Relaxed point defects in Ag2CdSiTeS3 (Cm)

Each is one defect in a periodic cell, named by the atoms that it adds and removes. Nearby atoms may have rearranged, and its site needn't be the most stable one. Unless it was free, the lattice is the bulk crystal's, which may come from another functional.

Ni in place of one Ag atom (Ag11Cd6NiS18Si6Te6, charge +1, atomic moments summing to 1.8 μB), loosely relaxed in r2SCAN:
48
Lattice="8.126 -3.9693 -5.8899 -8.3459 3.9693 -5.9562 8.236 7.9386 0.0332" pbc="T T T"
S 1.606 2.225 -10.543
S 6.015 6.207 -10.402
Si 1.636 3.963 -9.177
Cd 1.873 -0.033 -9.111
Si 5.949 7.917 -9.118
Cd 5.961 3.967 -9.042
S -0.036 3.996 -7.866
S 4.193 7.954 -7.913
S 4.102 -0.011 -7.815
S 8.225 3.952 -7.82
Te 3.59 3.926 -7.574
Te -4.505 3.923 -7.498
Te 7.837 7.937 -7.468
Te -0.419 7.963 -7.488
Te 11.859 3.985 -7.383
Te 7.778 -0.047 -7.347
Ag 4.082 6.246 -5.966
Ag -0.047 10.314 -5.993
Ni 8.069 -2.287 -5.932
Ag 4.055 1.703 -5.911
Ag 12.331 1.655 -5.892
Ag -0.058 2.308 -5.933
Ag 8.199 2.335 -5.903
Ag 8.18 5.638 -5.884
Ag -0.03 5.655 -5.915
Ag 4.101 9.527 -5.905
Ag 4.087 -1.646 -5.831
Ag -4.212 6.152 -5.826
S 6.231 -2.236 -4.522
S 10.194 1.722 -4.468
S 6.073 2.299 -4.462
S 1.967 9.613 -4.49
S 1.96 1.777 -4.426
S -2.141 2.194 -4.439
S -2.12 5.634 -4.418
S 6.072 5.728 -4.409
S 1.988 6.179 -4.428
S 10.164 6.278 -4.371
Cd 6.076 0.051 -3.16
Si -2.293 3.903 -3.158
Si 1.843 7.92 -3.171
Si 1.908 0.073 -3.137
Si 5.967 3.989 -3.138
Cd 10.224 3.967 -3.105
Cd 1.999 3.988 -3.04
Cd 6.064 7.921 -3.023
S 0.171 0.189 -1.799
S 4.273 3.906 -1.846

Ni in place of one Ag atom (Ag11Cd6NiS18Si6Te6, charge +3, atomic moments summing to 1.8 μB), loosely relaxed in r2SCAN:
48
Lattice="8.126 -3.9693 -5.8899 -8.3459 3.9693 -5.9562 8.236 7.9386 0.0332" pbc="T T T"
S 1.637 2.209 -10.534
S 6.001 6.207 -10.386
Si 1.676 3.951 -9.192
Cd 1.881 -0.032 -9.106
Si 5.966 7.936 -9.135
Cd 6.01 3.958 -9.046
S 4.222 7.97 -7.887
S 4.127 -0.028 -7.801
S 0.013 3.969 -7.847
S 8.277 3.976 -7.8
Te 3.619 3.931 -7.556
Te -4.49 3.931 -7.479
Te -0.419 7.942 -7.455
Te 11.898 3.978 -7.365
Te 7.831 7.942 -7.425
Te 7.785 -0.062 -7.328
Ag 4.013 6.284 -5.99
Ag -0.123 10.32 -6.014
Ni 8.075 -2.278 -5.919
Ag 4.042 -1.631 -5.853
Ag 12.273 1.626 -5.888
Ag 4.03 1.674 -5.948
Ag -0.095 2.342 -5.93
Ag 8.144 2.344 -5.909
Ag -0.066 5.621 -5.925
Ag 8.119 5.605 -5.889
Ag -4.212 6.198 -5.884
Ag 4.027 9.501 -5.913
S 6.225 -2.218 -4.527
S 10.173 1.727 -4.46
S 6.052 2.288 -4.464
S 1.944 9.63 -4.485
S 1.967 1.782 -4.436
S -2.164 2.187 -4.439
S -2.137 5.633 -4.424
S 6.049 5.724 -4.402
S 1.98 6.182 -4.43
S 10.158 6.271 -4.366
Si 1.915 0.076 -3.16
Cd 6.125 0.051 -3.168
Si -2.257 3.9 -3.166
Si 1.877 7.931 -3.186
Cd 2.011 3.983 -3.053
Si 5.997 3.979 -3.149
Cd 10.24 3.972 -3.099
Cd 6.121 7.918 -3.033
S 0.21 0.195 -1.784
S 4.296 3.922 -1.828

Ni in place of one Ag atom (Ag11Cd6NiS18Si6Te6, charge -1), loosely relaxed in r2SCAN:
48
Lattice="8.126 -3.9693 -5.8899 -8.3459 3.9693 -5.9562 8.236 7.9386 0.0332" pbc="T T T"
S 1.569 2.331 -10.474
S 5.995 6.124 -10.354
Cd 1.829 0.067 -9.16
Si 1.7 4.003 -9.099
Si 5.86 7.888 -9.124
Cd 5.991 3.931 -9.005
S 4.085 0.026 -7.844
S 8.281 3.969 -7.807
S 0.026 4.06 -7.779
S 4.153 7.912 -7.83
Te -4.364 3.969 -7.698
Te 3.64 3.932 -7.486
Te 11.925 3.948 -7.451
Te -0.475 7.991 -7.478
Te 7.785 7.987 -7.491
Te 7.759 -0.164 -7.304
Ag 3.927 -1.656 -5.955
Ag 8.267 2.204 -5.977
Ag 4.07 9.712 -5.966
Ag -0.033 10.312 -5.962
Ag 12.325 1.633 -5.88
Ag 4.107 1.651 -5.872
Ag -0.07 2.334 -5.896
Ag -0.099 5.721 -5.857
Ag 8.143 5.7 -5.926
Ag -4.333 6.107 -5.884
Ag 4.043 6.225 -5.899
Ni 7.862 -1.516 -5.196
S 6.022 -2.434 -4.659
S 1.968 1.719 -4.475
S 6.134 2.336 -4.504
S 1.973 9.65 -4.481
S 10.224 1.772 -4.4
S -2.17 2.227 -4.433
S -2.204 5.663 -4.43
S 6.069 5.761 -4.408
S 1.947 6.183 -4.424
S 10.14 6.217 -4.401
Cd 6.338 -0.091 -3.437
Si 1.873 0.014 -3.155
Si 5.96 4 -3.173
Si 1.872 7.936 -3.188
Si -2.264 3.942 -3.13
Cd 10.216 3.993 -3.053
Cd 1.933 3.921 -3.049
Cd 6.242 7.961 -2.992
S 4.251 3.917 -1.899
S 0.258 0.189 -1.801

Ni in place of one Ag atom (Ag11Cd6NiS18Si6Te6, atomic moments summing to 0.9 μB), relaxed in r2SCAN:
48
Lattice="8.126 -3.9693 -5.8899 -8.3459 3.9693 -5.9562 8.236 7.9386 0.0332" pbc="T T T"
S 1.653 2.266 -10.576
S 6.008 6.209 -10.395
Cd 1.868 0.042 -9.165
Si 1.673 3.948 -9.192
Si 5.918 7.964 -9.163
Cd 5.966 3.981 -9.031
S -0.02 3.984 -7.898
S 4.19 7.982 -7.911
S 4.092 -0.005 -7.843
S 8.245 3.962 -7.818
Te 3.594 3.945 -7.535
Te -4.521 3.975 -7.502
Te -0.448 7.956 -7.493
Te 7.817 7.954 -7.5
Te 11.863 4.017 -7.39
Te 7.76 -0.086 -7.338
Ni 8.132 -2.263 -5.975
Ag 4.077 6.268 -5.979
Ag -0.027 10.281 -5.985
Ag 4.034 1.677 -5.91
Ag 12.341 1.683 -5.906
Ag -0.065 2.315 -5.943
Ag 8.203 2.293 -5.907
Ag -0.033 5.639 -5.942
Ag 8.162 5.663 -5.904
Ag 4.097 9.589 -5.909
Ag 4.047 -1.615 -5.815
Ag -4.168 6.224 -5.837
S 6.216 -2.254 -4.596
S 10.211 1.733 -4.464
S 6.065 2.293 -4.476
S 1.965 9.635 -4.489
S 1.944 1.773 -4.416
S -2.146 2.215 -4.433
S -2.109 5.657 -4.424
S 6.063 5.736 -4.413
S 1.982 6.198 -4.441
S 10.132 6.285 -4.359
Cd 6.082 -0.017 -3.219
Si -2.275 3.933 -3.152
Si 5.957 3.986 -3.161
Si 1.851 7.935 -3.179
Si 1.846 0.074 -3.104
Cd 10.225 3.974 -3.108
Cd 1.962 3.995 -3.045
Cd 6.117 7.935 -2.995
S 4.261 3.933 -1.872
S 0.146 0.214 -1.756
